Relaxed structures: Pnma GeS(100) on Pnnm FeAs2(010)

6 cells of GeS(100) on 6 of FeAs2(010), with [001] along [001]; the film is strained by −2.6% and −3.0% in the plane and +1.2% along its normal. The learned potential PET-MAD placed the film on the substrate, for up to three pairs of terminations. DFT then relaxed up to 6 Å on each side of the interface, with the rest of the substrate held and the rest of the film rigid, and the same atoms of each slab alone.

The interface (96 As, 48 Fe, 60 Ge and 60 S atoms), relaxed in r2SCAN+rVV10:
264
Lattice="8.5907 0 0 0 10.4822 0 0 0 64" pbc="T T F"
As 0.003 4.291 7.33
As 2.867 4.291 7.33
As 5.73 4.291 7.33
As 0.003 9.532 7.33
As 2.867 9.532 7.33
As 5.73 9.532 7.33
Fe 1.431 2.688 8.288
Fe 4.295 2.688 8.288
Fe 7.158 2.688 8.288
Fe 1.431 7.929 8.288
Fe 4.295 7.929 8.288
Fe 7.158 7.929 8.288
As 0.005 0.962 8.973
As 2.869 0.962 8.973
As 5.732 0.962 8.973
As 0.005 6.203 8.973
As 2.869 6.203 8.973
As 5.732 6.203 8.973
As 1.433 3.563 10.36
As 4.297 3.563 10.36
As 7.16 3.563 10.36
As 1.433 8.804 10.36
As 4.297 8.804 10.36
As 7.16 8.804 10.36
Fe 0.003 0.005 11.149
Fe 2.866 0.005 11.149
Fe 5.73 0.005 11.149
Fe 0.003 5.246 11.149
Fe 2.866 5.246 11.149
Fe 5.73 5.246 11.149
As 1.434 1.667 11.966
As 4.297 1.667 11.966
As 7.161 1.667 11.966
As 1.434 6.908 11.966
As 4.297 6.908 11.966
As 7.161 6.908 11.966
As 0 4.306 13.286
As 2.864 4.306 13.286
As 5.727 4.306 13.286
As 0 9.547 13.286
As 2.864 9.547 13.286
As 5.727 9.547 13.286
Fe 1.432 2.621 14.104
Fe 4.295 2.621 14.104
Fe 7.159 2.621 14.104
Fe 1.432 7.862 14.104
Fe 4.295 7.862 14.104
Fe 7.159 7.862 14.104
As 0 0.936 14.922
As 2.864 0.936 14.922
As 5.727 0.936 14.922
As 0 6.177 14.922
As 2.864 6.177 14.922
As 5.727 6.177 14.922
As 1.432 3.556 16.262
As 4.295 3.556 16.262
As 7.159 3.556 16.262
As 1.432 8.797 16.262
As 4.295 8.797 16.262
As 7.159 8.797 16.262
Fe 0 0 17.08
Fe 2.864 0 17.08
Fe 5.727 0 17.08
Fe 0 5.241 17.08
Fe 2.864 5.241 17.08
Fe 5.727 5.241 17.08
As 1.432 1.685 17.898
As 4.295 1.685 17.898
As 7.159 1.685 17.898
As 1.432 6.926 17.898
As 4.295 6.926 17.898
As 7.159 6.926 17.898
As 0 4.306 19.238
As 2.864 4.306 19.238
As 5.727 4.306 19.238
As 0 9.547 19.238
As 2.864 9.547 19.238
As 5.727 9.547 19.238
Fe 1.432 2.621 20.056
Fe 4.295 2.621 20.056
Fe 7.159 2.621 20.056
Fe 1.432 7.862 20.056
Fe 4.295 7.862 20.056
Fe 7.159 7.862 20.056
As 0 0.936 20.874
As 2.864 0.936 20.874
As 5.727 0.936 20.874
As 0 6.177 20.874
As 2.864 6.177 20.874
As 5.727 6.177 20.874
As 1.432 3.556 22.214
As 4.295 3.556 22.214
As 7.159 3.556 22.214
As 1.432 8.797 22.214
As 4.295 8.797 22.214
As 7.159 8.797 22.214
Fe 0 0 23.032
Fe 2.864 0 23.032
Fe 5.727 0 23.032
Fe 0 5.241 23.032
Fe 2.864 5.241 23.032
Fe 5.727 5.241 23.032
As 1.432 1.685 23.85
As 4.295 1.685 23.85
As 7.159 1.685 23.85
As 1.432 6.926 23.85
As 4.295 6.926 23.85
As 7.159 6.926 23.85
As 0 4.287 25.181
As 2.865 4.288 25.184
As 5.729 4.292 25.19
As 0 9.537 25.19
As 2.864 9.533 25.186
As 5.728 9.53 25.179
Fe 1.435 2.614 26.01
Fe 4.298 2.614 26.015
Fe 7.157 2.616 26.01
Fe 1.431 7.861 26.011
Fe 4.294 7.857 26.011
Fe 7.163 7.86 26.006
As 0 0.94 26.814
As 2.864 0.935 26.804
As 5.731 0.931 26.79
As -0.001 6.177 26.79
As 2.864 6.179 26.796
As 5.731 6.184 26.808
As 1.43 3.549 28.179
As 7.16 3.543 28.201
As 4.304 3.562 28.194
As 1.431 8.807 28.199
As 4.298 8.792 28.18
As 7.165 8.786 28.193
Fe 5.726 0.025 28.843
Fe 0.001 5.282 28.849
Fe 2.88 0.047 28.877
Fe 8.588 0.059 28.892
Fe 2.866 5.283 28.86
Fe 5.733 5.292 28.878
As 4.322 1.622 29.806
As 1.438 1.674 29.828
As 1.434 6.866 29.801
As 7.174 6.884 29.837
As 7.136 1.627 29.85
As 4.294 6.887 29.853
Ge 0.322 2.317 32.416
Ge 0.213 9.314 32.525
Ge 4.383 2.306 32.603
Ge 0.207 5.792 32.581
Ge 4.391 5.845 32.636
Ge 4.429 9.287 32.569
S 6.02 4.068 32.677
S 1.888 4.08 32.798
S 1.841 0.551 32.911
S 6.016 0.57 32.853
S 6.042 7.556 32.925
S 1.773 7.555 32.958
S 8.198 2.328 34.884
S 8.194 5.791 34.941
S 8.19 9.322 34.867
S 3.895 9.303 34.958
S 3.918 2.312 35.084
Ge 6.577 4.034 35.106
S 3.908 5.814 35.061
Ge 6.602 0.605 35.219
Ge 2.302 0.58 35.319
Ge 2.305 4.049 35.258
Ge 2.296 7.563 35.341
Ge 6.607 7.561 35.269
Ge 1.244 2.316 37.942
Ge 5.54 2.316 37.942
Ge 1.244 5.81 37.942
Ge 5.54 5.81 37.942
Ge 1.244 9.304 37.942
Ge 5.54 9.304 37.942
S 3.925 0.572 38.235
S 8.22 0.572 38.235
S 3.925 4.066 38.235
S 8.22 4.066 38.235
S 3.925 7.561 38.235
S 8.22 7.561 38.235
S 1.777 2.316 40.338
S 6.072 2.316 40.338
S 1.777 5.81 40.338
S 6.072 5.81 40.338
S 1.777 9.304 40.338
S 6.072 9.304 40.338
Ge 3.388 0.565 40.633
Ge 7.684 0.565 40.633
Ge 3.388 4.059 40.633
Ge 7.684 4.059 40.633
Ge 3.388 7.553 40.633
Ge 7.684 7.553 40.633
Ge 0.104 2.362 43.264
Ge 4.399 2.362 43.264
Ge 0.104 5.856 43.264
Ge 4.399 5.856 43.264
Ge 0.104 9.351 43.264
Ge 4.399 9.351 43.264
S 1.715 0.613 43.556
S 6.011 0.613 43.556
S 1.715 4.107 43.556
S 6.011 4.107 43.556
S 1.715 7.601 43.556
S 6.011 7.601 43.556
S 3.863 2.357 45.658
S 8.158 2.357 45.658
S 3.863 5.852 45.658
S 8.158 5.852 45.658
S 3.863 9.346 45.658
S 8.158 9.346 45.658
Ge 2.251 0.613 45.95
Ge 6.546 0.613 45.95
Ge 2.251 4.107 45.95
Ge 6.546 4.107 45.95
Ge 2.251 7.601 45.95
Ge 6.546 7.601 45.95
Ge 1.244 2.316 48.586
Ge 5.54 2.316 48.586
Ge 1.244 5.81 48.586
Ge 5.54 5.81 48.586
Ge 1.244 9.304 48.586
Ge 5.54 9.304 48.586
S 3.925 0.572 48.879
S 8.22 0.572 48.879
S 3.925 4.066 48.879
S 8.22 4.066 48.879
S 3.925 7.561 48.879
S 8.22 7.561 48.879
S 1.777 2.316 50.982
S 6.072 2.316 50.982
S 1.777 5.81 50.982
S 6.072 5.81 50.982
S 1.777 9.304 50.982
S 6.072 9.304 50.982
Ge 3.388 0.565 51.277
Ge 7.684 0.565 51.277
Ge 3.388 4.059 51.277
Ge 7.684 4.059 51.277
Ge 3.388 7.553 51.277
Ge 7.684 7.553 51.277
Ge 4.288 2.331 54.001
Ge 8.584 2.331 54.001
Ge 4.288 5.825 54.001
Ge 8.584 5.825 54.001
Ge 4.288 9.319 54.001
Ge 8.584 9.319 54.001
S 1.605 0.581 54.305
S 5.901 0.581 54.305
S 1.605 4.075 54.305
S 5.901 4.075 54.305
S 1.605 7.57 54.305
S 5.901 7.57 54.305
S 3.743 2.326 56.361
S 8.039 2.326 56.361
S 3.743 5.82 56.361
S 8.039 5.82 56.361
S 3.743 9.314 56.361
S 8.039 9.314 56.361
Ge 2.131 0.577 56.681
Ge 6.426 0.577 56.681
Ge 2.131 4.071 56.681
Ge 6.426 4.071 56.681
Ge 2.131 7.566 56.681
Ge 6.426 7.566 56.681

The strained slab of Pnma GeS(100) alone (60 Ge and 60 S atoms), relaxed in r2SCAN+rVV10:
120
Lattice="8.5907 0 0 0 10.4822 0 0 0 38.4" pbc="T T F"
Ge 0.075 2.313 7.16
Ge 4.37 2.313 7.16
Ge 0.075 5.807 7.16
Ge 4.371 5.807 7.16
Ge 0.075 9.302 7.16
Ge 4.37 9.302 7.16
S 1.679 0.566 7.461
S 5.975 0.566 7.461
S 1.679 4.06 7.462
S 5.975 4.06 7.462
S 1.679 7.555 7.462
S 5.975 7.555 7.462
S 3.839 2.312 9.52
S 8.134 2.312 9.52
S 3.839 5.806 9.521
S 8.134 5.806 9.521
S 3.839 9.3 9.52
S 8.134 9.3 9.52
Ge 2.232 0.565 9.826
Ge 6.528 0.565 9.826
Ge 2.232 4.059 9.827
Ge 6.527 4.059 9.827
Ge 2.232 7.553 9.827
Ge 6.527 7.553 9.827
Ge 1.305 2.304 12.532
Ge 5.601 2.304 12.532
Ge 1.305 5.798 12.532
Ge 5.601 5.798 12.532
Ge 1.305 9.293 12.532
Ge 5.601 9.293 12.532
S 3.986 0.561 12.825
S 8.282 0.561 12.825
S 3.986 4.055 12.825
S 8.282 4.055 12.825
S 3.986 7.549 12.825
S 8.282 7.549 12.825
S 1.838 2.305 14.928
S 6.133 2.305 14.928
S 1.838 5.799 14.928
S 6.133 5.799 14.928
S 1.838 9.293 14.928
S 6.133 9.293 14.928
Ge 3.449 0.554 15.223
Ge 7.745 0.554 15.223
Ge 3.449 4.048 15.223
Ge 7.745 4.048 15.223
Ge 3.449 7.542 15.223
Ge 7.745 7.542 15.223
Ge 0.165 2.351 17.854
Ge 4.46 2.351 17.854
Ge 0.165 5.845 17.854
Ge 4.46 5.845 17.854
Ge 0.165 9.339 17.854
Ge 4.46 9.339 17.854
S 1.776 0.601 18.145
S 6.072 0.601 18.145
S 1.776 4.096 18.145
S 6.072 4.096 18.145
S 1.776 7.59 18.145
S 6.072 7.59 18.145
S 3.924 2.346 20.247
S 8.22 2.346 20.247
S 3.924 5.84 20.247
S 8.22 5.84 20.247
S 3.924 9.335 20.247
S 8.22 9.335 20.247
Ge 2.312 0.602 20.54
Ge 6.607 0.602 20.54
Ge 2.312 4.096 20.54
Ge 6.607 4.096 20.54
Ge 2.312 7.59 20.54
Ge 6.607 7.59 20.54
Ge 1.305 2.304 23.175
Ge 5.601 2.304 23.175
Ge 1.305 5.798 23.175
Ge 5.601 5.798 23.175
Ge 1.305 9.293 23.175
Ge 5.601 9.293 23.175
S 3.986 0.561 23.469
S 8.282 0.561 23.469
S 3.986 4.055 23.469
S 8.282 4.055 23.469
S 3.986 7.549 23.469
S 8.282 7.549 23.469
S 1.838 2.305 25.572
S 6.133 2.305 25.572
S 1.838 5.799 25.572
S 6.133 5.799 25.572
S 1.838 9.293 25.572
S 6.133 9.293 25.572
Ge 3.449 0.554 25.866
Ge 7.745 0.554 25.866
Ge 3.449 4.048 25.866
Ge 7.745 4.048 25.866
Ge 3.449 7.542 25.866
Ge 7.745 7.542 25.866
Ge 0.054 2.32 28.59
Ge 4.349 2.32 28.59
Ge 0.054 5.814 28.59
Ge 4.349 5.814 28.59
Ge 0.054 9.308 28.59
Ge 4.349 9.308 28.59
S 1.666 0.57 28.894
S 5.962 0.57 28.894
S 1.666 4.064 28.894
S 5.962 4.064 28.894
S 1.666 7.558 28.894
S 5.962 7.558 28.894
S 3.804 2.315 30.951
S 8.1 2.315 30.951
S 3.804 5.809 30.951
S 8.1 5.809 30.951
S 3.804 9.303 30.951
S 8.1 9.303 30.951
Ge 2.192 0.566 31.271
Ge 6.487 0.566 31.271
Ge 2.192 4.06 31.271
Ge 6.487 4.06 31.271
Ge 2.192 7.554 31.271
Ge 6.487 7.554 31.271
